Relaxed point defects in CuZnGaSe3 (Cm)

Each is one defect in a periodic cell, named by the atoms that it adds and removes. Nearby atoms may have rearranged, and its site needn't be the most stable one. Unless it was free, the lattice is the bulk crystal's, which may come from another functional.

One interstitial Ga atom (Cu8Ga9Se24Zn8, charge +1), relaxed in r2SCAN:
49
Lattice="2.4063 7.9421 -5.0897 2.4063 -7.9421 -5.0897 -10.747 0 -5.0845" pbc="T T T"
Se -4.705 -0.117 -13.071
Ga 1.12 -0.027 -11.828
Ga -5.46 1.971 -11.757
Ga -5.381 -2.06 -11.746
Se -7.741 -1.949 -11.391
Se -1.198 0.001 -11.356
Se -7.739 5.887 -11.395
Cu -8.298 -3.901 -10.213
Cu -1.742 -1.999 -10.184
Cu -1.783 1.976 -10.171
Cu -8.365 -0.035 -10.108
Cu -8.36 3.966 -10.115
Se 2.372 -0.061 -9.76
Se -4.136 -5.968 -9.703
Se -4.1 -1.981 -9.722
Se -4.149 1.979 -9.742
Se -4.11 5.933 -9.717
Zn -4.679 -3.947 -8.421
Zn 1.813 -2.039 -8.408
Zn -4.73 -0.008 -8.432
Zn -4.73 3.958 -8.421
Zn -4.677 7.901 -8.418
Zn 1.706 1.963 -8.32
Se -0.634 -5.97 -8.034
Se -7.111 -3.885 -7.989
Se -0.627 -1.998 -8.044
Se -7.176 -0.003 -8.023
Se -0.689 1.965 -8.018
Se -7.175 3.942 -8.023
Se -0.625 5.937 -8.048
Ga -1.282 -3.975 -6.733
Ga -7.784 -1.946 -6.66
Ga -1.292 -0.043 -6.691
Ga -7.731 1.969 -6.69
Ga -1.282 3.978 -6.695
Se -3.6 -3.993 -6.27
Se -3.625 -0.012 -6.281
Se -3.615 3.952 -6.277
Se 2.913 1.964 -6.168
Cu -10.669 -0.092 -5.151
Cu -4.16 -2.004 -5.093
Cu -4.177 1.968 -5.073
Se -0.038 -3.953 -4.661
Se 0.011 -0.025 -4.662
Se 0.017 3.973 -4.664
Ga 1.84 -5.984 -4.013
Zn -0.637 1.975 -3.449
Zn -0.589 -1.965 -3.323
Se 0.626 1.976 -1.347

Se in place of one Zn atom (Cu8Ga8Se25Zn7, charge +1, atomic moments summing to 0.8 μB), relaxed in r2SCAN:
48
Lattice="2.4063 7.9421 -5.0897 2.4063 -7.9421 -5.0897 -10.747 0 -5.0845" pbc="T T T"
Cu -5.884 -0.021 -15.205
Se -4.814 -0.015 -13.097
Ga -5.464 -1.958 -11.792
Ga -5.463 1.936 -11.797
Ga 1.246 0.003 -11.742
Se -1.112 0.009 -11.17
Cu -1.8 -2.017 -10.126
Cu -1.797 2.028 -10.119
Se -4.169 -1.972 -9.74
Se 2.487 0.001 -9.693
Se -4.168 1.965 -9.747
Zn -4.81 -3.908 -8.398
Zn 1.826 -1.987 -8.41
Zn -4.754 -0.002 -8.426
Zn 1.831 1.989 -8.415
Zn -4.805 3.911 -8.422
Se -7.243 -4.015 -8.073
Se -7.212 -0.009 -8.055
Se -7.238 3.99 -8.058
Se -0.627 -5.968 -8.046
Se -0.627 -1.99 -8.023
Se -0.622 1.995 -8.022
Se -0.63 5.972 -8.043
Ga -7.893 -2.014 -6.79
Ga -7.894 1.987 -6.781
Ga -1.242 -3.987 -6.705
Ga -1.262 0.004 -6.699
Ga -1.238 3.99 -6.7
Se 2.942 -5.983 -6.311
Se -3.591 -4.001 -6.311
Se 2.946 -1.999 -6.272
Se -3.606 0.009 -6.293
Se 2.948 1.993 -6.277
Se -3.59 4.02 -6.326
Se 2.941 5.959 -6.32
Cu 2.368 -4.004 -5.129
Cu -4.116 -2.009 -5.125
Cu 2.392 -0.004 -5.102
Cu -4.114 2.033 -5.133
Cu 2.376 3.984 -5.107
Se -6.488 -2.192 -4.819
Se -6.485 2.209 -4.812
Se 0.008 -3.979 -4.653
Se 0.023 0.001 -4.668
Se 0.011 3.983 -4.646
Zn -0.59 -1.978 -3.38
Se -6.436 0.02 -3.442
Zn -0.583 1.978 -3.373

Zn in place of one Se atom (Cu8Ga8Se23Zn9, charge +2), relaxed in r2SCAN:
48
Lattice="2.4063 7.9421 -5.0897 2.4063 -7.9421 -5.0897 -10.747 0 -5.0845" pbc="T T T"
Se -4.819 -0.002 -13.096
Ga -5.432 -2.034 -11.816
Ga 1.167 0.003 -11.761
Ga -5.43 2.028 -11.815
Se -7.759 -5.945 -11.399
Se -7.758 -1.987 -11.386
Se -7.755 1.988 -11.383
Zn -1.153 0.022 -10.806
Cu -8.325 -0.003 -10.199
Cu -1.842 -2.252 -9.98
Cu -1.844 2.277 -9.967
Se -4.153 -1.959 -9.761
Se 2.512 0.006 -9.758
Se -4.151 1.954 -9.759
Zn -4.771 -3.976 -8.475
Zn 1.918 -1.976 -8.462
Zn 1.919 1.988 -8.458
Zn -4.752 3.972 -8.467
Zn -4.765 -0.004 -8.409
Se -0.633 -5.979 -8.053
Se -7.198 -3.974 -8.086
Se -7.2 -0.004 -8.062
Se -7.182 3.968 -8.08
Se -0.557 -1.963 -8.026
Se -0.554 1.974 -8.014
Se -0.634 5.982 -8.048
Ga -7.841 -2.003 -6.759
Ga -7.831 1.997 -6.757
Ga -1.208 -4.003 -6.708
Ga -1.254 0.003 -6.677
Ga -1.202 4.007 -6.696
Se -3.576 -3.989 -6.363
Se -3.597 -0.002 -6.303
Se -3.571 3.993 -6.348
Se 2.98 5.951 -6.312
Cu 2.392 -3.97 -5.124
Cu -4.132 -2.008 -5.114
Cu -10.664 0.004 -5.113
Cu -4.128 2.003 -5.115
Cu 2.414 3.97 -5.115
Se 0.036 -3.949 -4.658
Se -6.516 -2.017 -4.708
Se 0.055 0.002 -4.668
Se -6.513 2.011 -4.701
Se 0.049 3.96 -4.653
Zn -7.458 -0.005 -3.866
Zn -0.566 -1.957 -3.359
Zn -0.559 1.966 -3.361
